Relaxed surfaces of CaZrO3 (Pnma)

Miller indices refer to the conventional cell with roughly a = 5.8 Å, b = 8.0 Å, c = 5.6 Å. A slab's termination, or an adsorbate's site, needn't be the most stable one. Unless it was free, the lattice is the bulk crystal's, which may come from another functional.

A (010) slab with Ca2O2 beyond the crystal's formula (8 Ca, 20 O and 6 Zr atoms), relaxed in r2SCAN:
34
Lattice="5.5785 0 0 0 5.7707 0 0 0 27.0395" pbc="T T F"
O 3.337 2.585 7.546
O 5.03 5.47 7.546
Ca 2.926 0.362 7.72
Ca 5.441 3.247 7.72
O 1.051 1.767 9.049
O 1.739 4.652 9.049
Zr 0.019 0.017 9.476
Zr 2.771 2.903 9.476
O 3.83 1.073 9.903
O 4.537 3.959 9.903
O 0.595 0.241 11.519
Ca 5.514 2.584 11.529
O 2.194 3.126 11.519
Ca 2.854 5.469 11.529
O 3.886 1.151 13.06
O 4.482 4.036 13.06
Zr 0 0 13.52
Zr 2.789 2.885 13.52
O 1.097 1.735 13.98
O 1.692 4.62 13.98
Ca 2.725 0.301 15.511
O 3.384 2.644 15.52
Ca 0.065 3.187 15.511
O 4.984 5.53 15.52
O 1.041 1.812 17.137
O 1.748 4.698 17.137
Zr 2.808 2.868 17.563
Zr 5.56 5.753 17.563
O 3.84 1.119 17.991
O 4.528 4.004 17.991
Ca 0.137 2.523 19.32
Ca 2.652 5.409 19.32
O 0.548 0.301 19.494
O 2.241 3.186 19.494

A (010) slab (12 Ca, 36 O and 12 Zr atoms), relaxed in r2SCAN:
60
Lattice="5.7707 0 0 0 11.1571 0 0 0 27.0395" pbc="T T F"
O 3.178 8.945 7.501
O 0.292 10.592 7.518
Ca 5.409 8.509 7.713
Ca 2.515 11.028 7.726
O 3.962 1.121 9.022
O 1.279 1.681 9.017
O 4.173 6.687 8.989
O 1.086 7.236 8.989
Zr 2.866 8.246 9.323
Zr 5.747 0.125 9.351
Zr 2.89 2.72 9.71
Zr 0.008 5.644 9.685
O 4.604 9.505 9.861
O 1.726 10.01 9.865
O 4.513 3.996 10.015
O 1.622 4.375 10.022
Ca 0.321 8.625 11.381
Ca 3.206 10.949 11.403
O 5.522 0.599 11.51
Ca 0.255 2.85 11.542
Ca 3.14 5.466 11.507
O 5.553 6.279 11.534
O 2.636 7.726 11.485
O 2.668 2.118 11.557
O 4.548 3.97 12.988
O 1.682 4.44 13.03
O 4.588 9.483 13.025
O 1.683 9.995 12.979
Zr 2.88 8.349 13.418
Zr 0 0 13.52
Zr 0 5.579 13.52
Zr 2.891 2.808 13.621
O 1.183 1.674 14.014
O 4.089 6.717 14.01
O 4.088 1.162 14.061
O 1.222 7.187 14.051
O 0.218 4.878 15.505
Ca 2.631 5.691 15.533
Ca 5.515 8.307 15.498
O 3.103 9.039 15.482
O 0.249 10.558 15.53
Ca 2.565 0.208 15.637
O 3.135 3.431 15.555
Ca 5.45 2.532 15.658
O 4.148 6.782 17.018
O 1.258 7.161 17.024
O 4.045 1.147 17.175
O 1.167 1.652 17.179
Zr 2.88 8.437 17.33
Zr 5.763 5.513 17.355
Zr 2.905 2.911 17.716
Zr 0.024 11.032 17.688
O 4.492 9.476 18.023
O 1.809 10.036 18.017
O 4.684 3.921 18.05
O 1.598 4.47 18.051
Ca 3.256 0.129 19.314
Ca 0.362 2.648 19.326
O 5.479 0.565 19.522
O 2.593 2.212 19.538

A (010) slab with Zr2O4 beyond the crystal's formula (4 Ca, 16 O and 6 Zr atoms), relaxed in r2SCAN:
26
Lattice="5.5785 0 0 0 5.7707 0 0 0 23.9515" pbc="T T F"
O 3.878 1.137 7.6
O 4.49 4.023 7.6
Zr 5.445 0.014 8.057
Zr 2.922 2.899 8.057
O 1.212 1.569 8.405
O 1.577 4.454 8.405
Ca 2.615 0.244 9.84
Ca 0.174 3.129 9.84
O 3.435 2.676 9.974
O 4.932 5.561 9.974
O 1.179 1.651 11.443
O 1.61 4.537 11.443
Zr 0 0 11.976
Zr 2.789 2.885 11.976
O 3.969 1.234 12.509
O 4.399 4.119 12.509
O 0.646 0.21 13.977
O 2.143 3.095 13.977
Ca 5.405 2.641 14.111
Ca 2.963 5.527 14.111
O 4.001 1.317 15.546
O 4.366 4.202 15.546
Zr 2.656 2.872 15.894
Zr 0.133 5.757 15.894
O 1.088 1.748 16.351
O 1.701 4.633 16.351

A (010) slab with Ca2O6 beyond the crystal's formula (14 Ca, 42 O and 12 Zr atoms), relaxed in r2SCAN:
68
Lattice="8.0263 0 0 0.2718 8.0217 0 0 0 30.1275" pbc="T T F"
O 3.668 7.34 7.886
O 4.379 6.133 8.077
Ca 6.672 6.52 8.693
O 3.694 0.309 8.98
O 8.022 4.818 9.009
Ca 2.125 5.923 9.133
O 0.67 7.724 9.085
Ca 1.769 1.622 9.295
O 2.274 3.669 10.218
O 7.911 2.041 10.637
O 6.295 7.412 10.729
Zr 8.137 4.075 10.835
O 3.631 6.03 10.874
Zr 7.995 0.018 11.058
Zr 4.378 7.981 11.142
Zr 4.075 4.074 11.188
O 6.121 4.303 11.397
O 2.018 0.398 11.451
O 4.341 1.99 11.488
O 0.612 6.002 11.568
Ca 6.25 2.332 12.97
O 0.412 3.467 13.026
O 3.485 4.225 13.048
Ca 6.546 6.121 12.966
O 7.392 0.311 13.09
Ca 2.296 2.089 13.078
Ca 2.363 6.297 13.067
O 4.576 7.426 13.091
O 6.144 4.364 14.473
O 2.004 0.374 14.607
O 4.464 1.979 14.567
O 0.569 6.034 14.624
Zr 7.988 0.036 15.032
Zr 8.161 4.008 14.989
Zr 4.015 0.003 15.139
Zr 4.187 3.975 15.095
O 2.145 3.637 15.521
O 3.852 5.999 15.504
O 7.712 2.032 15.56
O 6.303 7.669 15.654
Ca 1.853 1.922 17.049
O 4.783 3.699 17.037
O 7.871 4.607 17.036
O 3.737 0.543 17.102
Ca 2.058 5.736 17.061
O 0.936 7.808 17.08
Ca 5.925 1.679 17.157
Ca 5.901 5.911 17.162
O 7.834 2.021 18.64
O 3.808 6.031 18.56
O 2.131 3.613 18.676
O 6.326 7.729 18.73
Zr 0.346 7.958 18.939
Zr 8.069 4.052 18.985
Zr 4.18 3.993 19.07
O 0.789 6.002 19.253
Zr 4.31 7.957 19.292
O 6.152 4.62 19.399
O 4.265 1.97 19.491
O 1.875 0.341 19.91
Ca 2.38 2.388 20.832
O 3.751 4.308 21.042
Ca 2.296 6.11 20.994
O 0.455 3.702 21.148
O 4.426 7.215 21.119
Ca 5.776 5.512 21.435
O 8.069 5.899 22.05
O 0.753 4.692 22.241

A (010) slab with Zr4O12 beyond the crystal's formula (8 Ca, 36 O and 12 Zr atoms), relaxed in r2SCAN:
56
Lattice="5.5785 0 0 0 11.5414 0 0 0 27.0395" pbc="T T F"
O 1.596 0.388 7.765
O 2.511 1.274 7.807
O 3.868 6.913 9.107
O 3.824 1.067 9.186
O 4.422 4.011 9.201
O 4.511 9.799 9.194
Zr 0.025 11.528 9.531
Zr 2.806 2.92 9.595
Zr 5.422 5.782 9.612
Zr 2.941 8.653 9.59
O 1.2 7.346 9.943
O 1.534 4.464 9.971
O 1.603 10.24 9.986
O 1.153 1.603 10.142
Ca 2.693 0.254 11.428
Ca 2.6 6.03 11.416
Ca 0.162 8.906 11.386
O 3.384 2.638 11.507
Ca 0.088 3.156 11.487
O 4.926 5.601 11.521
O 3.427 8.425 11.511
O 5 11.325 11.495
O 1.644 4.582 13.032
O 1.16 7.449 13.002
O 1.65 10.331 12.996
O 1.118 1.709 13.107
Zr 2.789 2.885 13.52
Zr 2.789 8.656 13.52
Zr 0.005 11.526 13.485
Zr 5.574 5.786 13.554
O 4.46 4.062 13.933
O 3.935 1.188 14.007
O 3.929 6.981 14.043
O 4.419 9.863 14.037
O 0.653 0.17 15.519
O 2.194 3.132 15.532
O 0.579 5.988 15.544
O 2.151 8.887 15.528
Ca 5.49 2.615 15.552
Ca 2.885 5.517 15.612
Ca 2.979 11.282 15.624
Ca 5.417 8.406 15.653
O 4.425 4.167 16.897
O 4.044 1.306 17.068
O 3.975 7.072 17.053
O 4.378 9.967 17.096
Zr 2.772 2.85 17.445
Zr 2.637 8.66 17.45
Zr 0.157 11.53 17.428
Zr 5.553 5.784 17.509
O 1.156 1.76 17.838
O 1.067 7.514 17.846
O 1.755 4.704 17.854
O 1.711 10.399 17.932
O 3.067 4.497 19.233
O 3.983 5.383 19.274
